Relaxed surfaces of CdAsPK4 (P21/m)

Miller indices refer to the conventional cell with roughly a = 9.9 Å, b = 5.7 Å, c = 9.7 Å, beta = 109.9°. A slab's termination, or an adsorbate's site, needn't be the most stable one. Unless it was free, the lattice is the bulk crystal's, which may come from another functional.

A (001) slab (4 As, 4 Cd, 16 K and 4 P atoms), relaxed in r2SCAN:
28
Lattice="5.7363 0 0 0 9.9346 0 0 0 31.6347" pbc="T T F"
K 4.302 2.427 7.867
K 1.434 7.502 7.873
P 1.434 0.824 8.785
As 4.302 5.796 8.792
K 1.434 4.116 9.674
K 4.302 9.125 9.73
Cd 1.434 0.825 11.184
Cd 4.302 5.791 11.284
K 4.302 2.512 12.89
K 1.434 7.414 12.87
As 1.434 0.822 13.669
P 4.302 5.792 13.685
K 1.434 4.175 14.707
K 4.302 9.064 14.675
K 4.302 5.753 16.927
K 1.434 0.864 16.96
P 1.434 4.136 17.95
As 4.302 9.105 17.966
K 1.434 7.416 18.745
K 4.302 2.514 18.765
Cd 1.434 4.136 20.351
Cd 4.302 9.102 20.451
K 1.434 0.803 21.905
K 4.302 5.812 21.961
As 1.434 4.131 22.842
P 4.302 9.104 22.85
K 4.302 2.425 23.762
K 1.434 7.5 23.767

A (110) slab (6 As, 6 Cd, 24 K and 6 P atoms), relaxed in r2SCAN:
42
Lattice="9.7334 0 0 -3.3775 10.9633 0 0 0 29.1992" pbc="T T F"
K 6.547 0.456 7.798
K 4.844 6.051 7.814
K 1.765 2.11 8.757
K 0.138 7.482 8.768
As 4.918 3.018 9.216
P 3.178 8.474 9.281
Cd 7.289 3.743 9.576
Cd 5.462 9.19 9.603
As -1.955 9.909 10.121
P -0.231 4.426 10.195
K 2.773 5.379 10.811
K 1.117 10.82 10.764
K 9.208 1.37 11.633
K 7.547 6.8 11.612
K 3.489 8.551 12.646
K 5.169 3.118 12.65
K 0.154 4.514 13.599
K -1.589 10.052 13.608
As 4.923 0.017 14.156
P 3.213 5.487 14.157
Cd 7.253 0.735 14.605
Cd 5.458 6.185 14.595
P -0.235 1.433 15.042
As -1.945 6.902 15.043
K 2.825 2.406 15.601
K 1.19 7.831 15.591
K 7.543 3.802 16.549
K 5.845 9.331 16.553
K 5.165 0.12 17.587
K 3.503 5.55 17.567
K 0.205 1.54 18.388
K -1.517 7.063 18.435
P 3.21 2.494 19.004
As 1.556 7.974 19.078
Cd 5.422 3.176 19.623
Cd 3.872 8.692 19.596
P 6.156 9.409 19.918
As 7.794 3.902 19.983
K 1.213 4.809 20.442
K -0.537 10.401 20.431
K 7.868 0.869 21.385
K 6.165 6.463 21.402

A (20-1) slab (6 As, 6 Cd, 24 K and 6 P atoms), relaxed in r2SCAN:
42
Lattice="5.7363 0 0 0 18.6052 0 0 0 29.231" pbc="T T F"
K 4.302 1.194 7.835
K 1.434 10.426 7.777
K 4.302 14.534 8.745
K 1.434 5.205 8.818
As 4.302 11.261 9.245
P 1.434 2.005 9.256
Cd 4.302 8.78 9.604
Cd 1.434 18.218 9.588
P 4.302 6.46 10.197
As 1.434 15.804 10.171
K 4.302 3.303 10.773
K 1.434 12.592 10.82
K 1.434 7.635 11.612
K 4.302 16.937 11.672
K 1.434 1.676 12.632
K 4.302 10.993 12.681
K 4.302 6.085 13.586
K 1.434 15.374 13.661
As 4.302 2.816 14.172
P 1.434 12.158 14.153
Cd 4.302 0.381 14.638
Cd 1.434 9.807 14.593
As 1.434 7.372 15.059
P 4.302 16.635 15.078
K 1.434 4.103 15.645
K 4.302 13.419 15.57
K 1.434 17.8 16.55
K 4.302 8.512 16.599
K 4.302 2.553 17.619
K 1.434 11.856 17.559
K 4.302 16.202 18.411
K 1.434 6.885 18.458
P 1.434 3.728 19.034
As 4.302 12.989 19.06
Cd 1.434 1.408 19.627
Cd 4.302 10.575 19.643
P 4.302 8.183 19.975
As 1.434 17.532 19.986
K 4.302 4.983 20.413
K 1.434 14.259 20.486
K 1.434 8.994 21.396
K 4.302 18.368 21.454

A (10-2) slab (6 As, 6 Cd, 24 K and 6 P atoms), relaxed in r2SCAN:
42
Lattice="5.7363 0 0 0 18.9215 0 0 0 32.0489" pbc="T T F"
K 1.434 10.562 7.517
As 4.302 12.235 7.947
K 1.434 14.226 7.955
Cd 4.302 10.861 10.03
P 1.434 16.477 10.349
K 4.302 18.245 10.328
K 4.302 14.541 10.426
K 1.434 11.664 12.133
K 1.434 8.043 12.178
P 4.302 9.794 12.181
Cd 1.434 15.301 12.434
K 1.434 3.535 12.727
As 4.302 1.702 12.83
K 1.434 18.75 12.809
K 4.302 12.099 14.605
As 1.434 14.105 14.606
K 4.302 8.074 14.849
K 4.302 15.911 14.821
P 1.434 6.145 14.855
K 4.302 4.365 14.954
Cd 4.302 0.606 15.063
Cd 1.434 5.025 16.986
K 1.434 1.266 17.095
K 1.434 8.641 17.228
K 1.434 16.479 17.2
P 4.302 18.408 17.194
As 4.302 10.447 17.443
K 1.434 12.453 17.443
As 1.434 3.929 19.219
K 4.302 5.803 19.24
K 4.302 2.096 19.322
Cd 4.302 9.252 19.614
K 4.302 12.888 19.916
P 1.434 14.758 19.868
K 4.302 16.509 19.871
K 1.434 10.011 21.622
K 1.434 6.307 21.721
P 4.302 8.075 21.7
Cd 1.434 13.691 22.019
K 4.302 10.326 24.094
As 1.434 12.317 24.102
K 4.302 13.991 24.532
